Relaxed surfaces of IrPTe (P213)

Miller indices refer to the conventional cell with roughly a = 6.1 Å. A slab's termination, or an adsorbate's site, needn't be the most stable one. Unless it was free, the lattice is the bulk crystal's, which may come from another functional.

A (100) slab (8 Ir, 8 P and 8 Te atoms), relaxed in r2SCAN:
24
Lattice="6.0634 0 0 0 6.0634 0 0 0 24.8772" pbc="T T F"
Te 2.277 0.78 7.069
P 0.811 3.885 7.35
Ir 5.976 5.895 7.948
Ir 2.849 3.142 8.15
Te 5.321 2.297 8.528
P 3.74 5.35 8.591
P 2.318 2.273 10.195
Te 0.736 5.31 10.228
Ir 3.153 0.117 10.796
Ir 0.12 2.882 11.035
P 5.338 0.705 11.644
Te 3.766 3.744 11.646
Te 2.297 0.712 13.231
P 0.726 3.736 13.233
Ir 5.943 5.913 13.843
Ir 2.911 3.149 14.081
Te 5.327 2.278 14.649
P 3.746 5.305 14.682
P 2.324 2.318 16.287
Te 0.742 5.328 16.35
Ir 3.214 0.111 16.727
Ir 0.087 2.863 16.929
P 5.253 0.854 17.527
Te 3.786 3.812 17.808

A (201) slab (16 Ir, 16 P and 16 Te atoms), relaxed in r2SCAN:
48
Lattice="6.0634 0 0 0 13.5583 0 0 0 24.5924" pbc="T T F"
P 5.874 12.588 7.35
P 0.85 9.003 7.583
Te 0.779 3.727 7.77
Te 5.285 7.034 7.782
Ir 0.12 1.152 7.863
Ir 2.902 8.132 8.018
Te 3.623 1.687 8.244
Te 2.341 11.919 8.371
Ir 5.928 10.776 8.749
Ir 3.123 4.251 8.983
P 3.729 9.868 9.239
P 2.258 6.375 9.395
P 5.344 4.366 9.823
P 0.672 0.98 10.01
Ir 0.095 6.585 10.343
Ir 2.845 0.065 10.379
Te 5.274 12.563 10.599
Te 0.683 9.143 10.679
Te 2.28 3.684 11.296
Te 3.746 7.108 11.263
Ir 5.923 2.65 11.447
Ir 3.111 9.669 11.554
P 3.73 1.741 11.9
P 2.262 11.889 11.96
P 5.293 9.804 12.632
P 0.698 6.394 12.692
Ir 0.079 12.024 13.038
Ir 2.891 5.485 13.145
Te 0.714 1.027 13.33
Te 5.311 4.451 13.297
Te 3.715 12.55 13.914
Te 2.242 9.13 13.993
Ir 3.127 1.55 14.25
Ir 5.877 8.07 14.213
P 3.704 7.155 14.582
P 2.312 3.769 14.769
P 5.29 1.76 15.198
P 0.697 11.825 15.353
Ir 0.092 3.884 15.609
Ir 2.896 10.917 15.843
Te 5.372 9.775 16.222
Te 0.591 6.448 16.348
Ir 5.934 0.003 16.574
Ir 3.152 6.983 16.729
Te 2.254 1.101 16.81
Te 3.811 4.408 16.823
P 3.882 12.691 17.01
P 2.842 9.106 17.243

A (110) slab (12 Ir, 12 P and 12 Te atoms), relaxed in r2SCAN:
36
Lattice="6.0634 0 0 0 8.575 0 0 0 27.2587" pbc="T T F"
Te 2.77 0.077 7.045
Te 5.418 5.375 7.99
Ir 3.245 2.25 8.531
P 0.957 7.381 8.511
Ir 3.037 6.371 8.625
P 5.322 2.143 9.291
P 2.415 4.251 9.408
Ir 5.969 0.033 10.244
Ir 0.18 4.074 10.333
P 3.808 7.536 10.423
Te 2.311 1.023 10.491
Te 3.825 4.282 11.47
Te 0.765 6.412 11.501
P 0.746 3.157 12.519
Te 5.345 1.112 12.566
Ir 3.195 6.609 12.557
Ir 2.928 2.144 12.773
P 5.374 6.441 13.556
P 2.342 8.566 13.703
Ir 5.96 4.287 14.485
P 3.777 3.274 14.74
Te 2.313 5.319 14.693
Ir 0.163 8.397 14.701
Te 3.797 0.02 15.758
Te 0.794 2.149 15.789
Te 5.342 5.408 16.767
P 0.776 7.47 16.836
Ir 3.212 2.357 16.926
Ir 2.937 6.398 17.014
P 5.447 2.18 17.85
P 2.29 4.288 17.968
Ir 0.006 0.06 18.634
Ir 0.213 4.182 18.727
P 3.988 7.626 18.747
Te 2.387 1.056 19.268
Te 5.802 6.354 20.213

A (211) slab (20 Ir, 20 P and 20 Te atoms), relaxed in r2SCAN with the first 18 atoms held:
60
Lattice="8.575 0 0 0 10.5022 0 0 0 26.3966" pbc="T T F"
P 5.414 2.166 11.36
Te 7.541 4.829 11.414
Ir 4.288 0.071 11.81
Ir 0.173 0.071 12.111
P 1.017 5.666 12.598
Te 3.178 8.33 12.651
Ir 6.431 3.288 13.248
Te 4.288 4.829 13.204
P 6.431 7.506 13.248
Te 6.431 10.018 13.248
P 0 2.166 13.311
Ir 1.97 3.572 13.348
P 1.127 9.167 13.836
Te 3.254 1.328 13.889
Ir 0 7.072 14.286
Ir 4.461 7.072 14.586
P 5.305 2.166 15.073
Te 7.465 4.829 15.127
Te 2.994 4.264 7.519
Ir 0.335 7.223 7.668
P 1.171 2.253 7.777
Te 4.395 1.237 8.006
Te 6.486 6.666 8.121
Ir 1.982 0.207 8.525
P 0.041 9.344 8.469
Ir 6.457 10.21 8.578
P 6.476 4.142 8.683
Te 3.111 8.258 8.702
P 1.199 5.566 8.904
Ir 8.548 3.534 9.347
Ir 4.499 3.559 9.616
P 5.244 9.147 10.141
Te 7.467 1.317 10.21
P 2.173 0.502 10.779
Te 2.164 3.012 10.803
P 4.282 5.665 10.793
Ir 2.17 6.751 10.758
Ir 6.244 7.085 10.834
Te 0.017 8.324 10.763
Te 8.573 1.331 15.665
Te 2.145 6.493 15.712
Ir 2.139 10.293 15.717
Ir 6.249 0.065 15.812
P 2.179 3.982 15.78
P 4.267 9.174 15.862
P 5.372 5.63 16.209
Te 7.493 8.286 16.385
Ir 4.345 3.593 16.763
Ir 0.181 3.594 17.086
P 1.033 9.135 17.493
Te 3.248 1.317 17.732
Ir 6.294 6.581 18.025
P 6.588 0.449 18.113
P 0.001 5.685 18.16
Ir 1.915 7.058 18.157
Te 4.298 8.312 18.31
Te 6.443 3.02 18.374
P 1.034 2.075 18.675
Ir 0.061 0.09 18.936
Te 3.833 5.233 18.946
